Relaxed crystal structures

CdP2 (I4122), relaxed in r2SCAN:
{"group": "I4_122", "cell": {"a": 7.75, "c": 4.481}, "sites": [["Cd", "4b", 0, 0, 0.5], ["P", "8f", 0.0766, 0.25, 0.125]]}

LaCdPO (P4/nmm), relaxed in r2SCAN:
{"group": "P4/nmm", "origin": 2, "cell": {"a": 4.18, "c": 9.134}, "sites": [["La", "2c", 0.25, 0.25, 0.1288], ["Cd", "2b", 0.75, 0.25, 0.5], ["P", "2c", 0.25, 0.25, 0.6843], ["O", "2a", 0.75, 0.25, 0]]}

BaCdPF (P4/nmm), relaxed in r2SCAN:
{"group": "P4/nmm", "origin": 2, "cell": {"a": 4.346, "c": 9.534}, "sites": [["Ba", "2c", 0.25, 0.25, 0.158], ["Cd", "2b", 0.75, 0.25, 0.5], ["P", "2c", 0.25, 0.25, 0.6689], ["F", "2a", 0.75, 0.25, 0]]}

NdCdPO (P4/nmm), relaxed in r2SCAN:
{"group": "P4/nmm", "origin": 2, "cell": {"a": 4.128, "c": 9.081}, "sites": [["Nd", "2c", 0.25, 0.25, 0.1254], ["Cd", "2b", 0.75, 0.25, 0.5], ["P", "2c", 0.25, 0.25, 0.6886], ["O", "2a", 0.75, 0.25, 0]]}

AcCdPO (P4/nmm), relaxed in r2SCAN:
{"group": "P4/nmm", "origin": 2, "cell": {"a": 4.264, "c": 9.366}, "sites": [["Ac", "2c", 0.25, 0.25, 0.1347], ["Cd", "2b", 0.75, 0.25, 0.5], ["P", "2c", 0.25, 0.25, 0.6759], ["O", "2a", 0.75, 0.25, 0]]}

Th2CdP2O2 (P-4m2), relaxed in r2SCAN:
{"group": "P-4m2", "cell": {"a": 3.909, "c": 8.948}, "sites": [["Th", "2g", 0, 0.5, 0.1538], ["Cd", "1d", 0, 0, 0.5], ["P", "2g", 0, 0.5, 0.695], ["O", "1a", 0, 0, 0], ["O", "1b", 0.5, 0.5, 0]]}

UCdPN (P4/nmm), relaxed in r2SCAN:
{"group": "P4/nmm", "origin": 2, "cell": {"a": 4.006, "c": 9.079}, "sites": [["U", "2c", 0.25, 0.25, 0.1222], ["Cd", "2b", 0.75, 0.25, 0.5], ["P", "2c", 0.25, 0.25, 0.6974], ["N", "2a", 0.75, 0.25, 0]]}

AcCdPO (R-3m), relaxed in r2SCAN:
{"group": "R-3m", "cell": {"a": 4.274, "c": 33.095}, "sites": [["Ac", "6c", 0, 0, 0.1193], ["Cd", "6c", 0, 0, 0.3032], ["P", "6c", 0, 0, 0.3881], ["O", "6c", 0, 0, 0.1939]]}

AcCdPO (R-3m), relaxed in r2SCAN:
{"group": "R-3m", "cell": {"a": 4.224, "c": 34.715}, "sites": [["Ac", "6c", 0, 0, 0.2124], ["Cd", "6c", 0, 0, 0.3079], ["P", "6c", 0, 0, 0.3882], ["O", "6c", 0, 0, 0.1399]]}
